Relaxed structures from a DFT study of the aqueous cleavage of the Si-Cl bond of Si(SiH3)3-Cl (a cluster model of silicon after a halogen's etch) by acid hydrolysis with H3O⁺; 3 further explicit waters

They can include metastable forms and fragments. Learned potentials proposed many of the starting structures.

The reactants' complex (1 Cl, 18 H, 4 O and 4 Si atoms, charge +1, singlet), relaxed in B3LYP-D4 in a continuum of water:
27
pbc="F F F"
Si -2.537 -0.686 -0.756
Si -0.902 0.789 -1.576
Si 1.041 -0.279 -2.378
Si -0.472 2.678 -0.246
Cl -1.857 1.631 -3.3
O -0.849 0.152 2.891
O 0.739 -3.076 0.627
O 3.011 0.396 1.179
O 0.634 -0.53 0.907
H -2.109 -1.361 0.492
H -2.809 -1.712 -1.797
H -3.786 0.077 -0.497
H 1.107 -0.117 -3.853
H 1.008 -1.728 -2.052
H 2.254 0.325 -1.771
H 0.283 2.337 0.983
H 0.32 3.643 -1.053
H -1.762 3.313 0.131
H -1.782 -0.047 2.706
H -0.819 1.115 3.019
H 0.045 -0.264 1.702
H 0.619 -3.276 -0.317
H 0.012 -3.54 1.076
H 3.325 0.662 0.299
H 3.035 1.209 1.71
H 0.669 -1.551 0.83
H 1.58 -0.159 1.046

The products' complex (1 Cl, 18 H, 4 O and 4 Si atoms, charge +1, singlet), relaxed in B3LYP-D4 in a continuum of water:
27
pbc="F F F"
Si -0.885 2.867 -1.849
Si -0.632 1.369 -0.054
Si -1.803 2.112 1.842
Si 1.644 1.064 0.469
Cl -0.289 -1.179 -3.055
O -1.337 -0.131 -0.447
O 1.177 -2.831 0.913
O 1.886 -2.37 -1.533
O -1.309 -2.086 1.101
H -0.578 4.238 -1.36
H 0.036 2.543 -2.968
H -2.285 2.836 -2.35
H -1.179 3.365 2.341
H -1.741 1.081 2.913
H -3.229 2.375 1.515
H 2.237 2.366 0.876
H 1.794 0.098 1.591
H 2.395 0.541 -0.703
H -1.065 -0.512 -1.333
H -1.359 -1.24 0.467
H 1.104 -1.932 -2.062
H 1.733 -2.319 1.527
H 1.323 -3.766 1.142
H 1.602 -2.54 -0.563
H 2.63 -1.737 -1.52
H -0.344 -2.407 1.092
H -1.524 -1.804 2.01

An intermediate (1 Cl, 18 H, 4 O and 4 Si atoms, charge +1, singlet), relaxed in B3LYP-D4 in a continuum of water:
27
pbc="F F F"
Si 2.111 0.711 -0.461
Si 0.177 1.549 0.558
Si -1.355 2.786 -0.706
Si -0.099 1.338 2.872
Cl 1.37 3.59 0.967
O -0.959 -1.095 -2.324
O 0.251 -3.126 -1.342
O 0.29 -2.461 1.132
O -0.913 -0.175 0.249
H 1.936 -0.676 -0.97
H 2.492 1.58 -1.605
H 3.23 0.706 0.519
H -2.418 1.934 -1.309
H -2.008 3.8 0.162
H -0.643 3.489 -1.804
H -0.821 0.092 3.25
H 1.231 1.323 3.534
H -0.872 2.499 3.387
H -1.807 -1.264 -2.768
H -0.25 -2.349 -1.797
H -0.425 -0.581 -2.954
H 0.282 -2.932 -0.331
H -0.254 -3.949 -1.486
H -0.165 -3.052 1.755
H 1.183 -2.328 1.493
H -1.03 -0.428 -0.701
H -0.534 -0.983 0.678
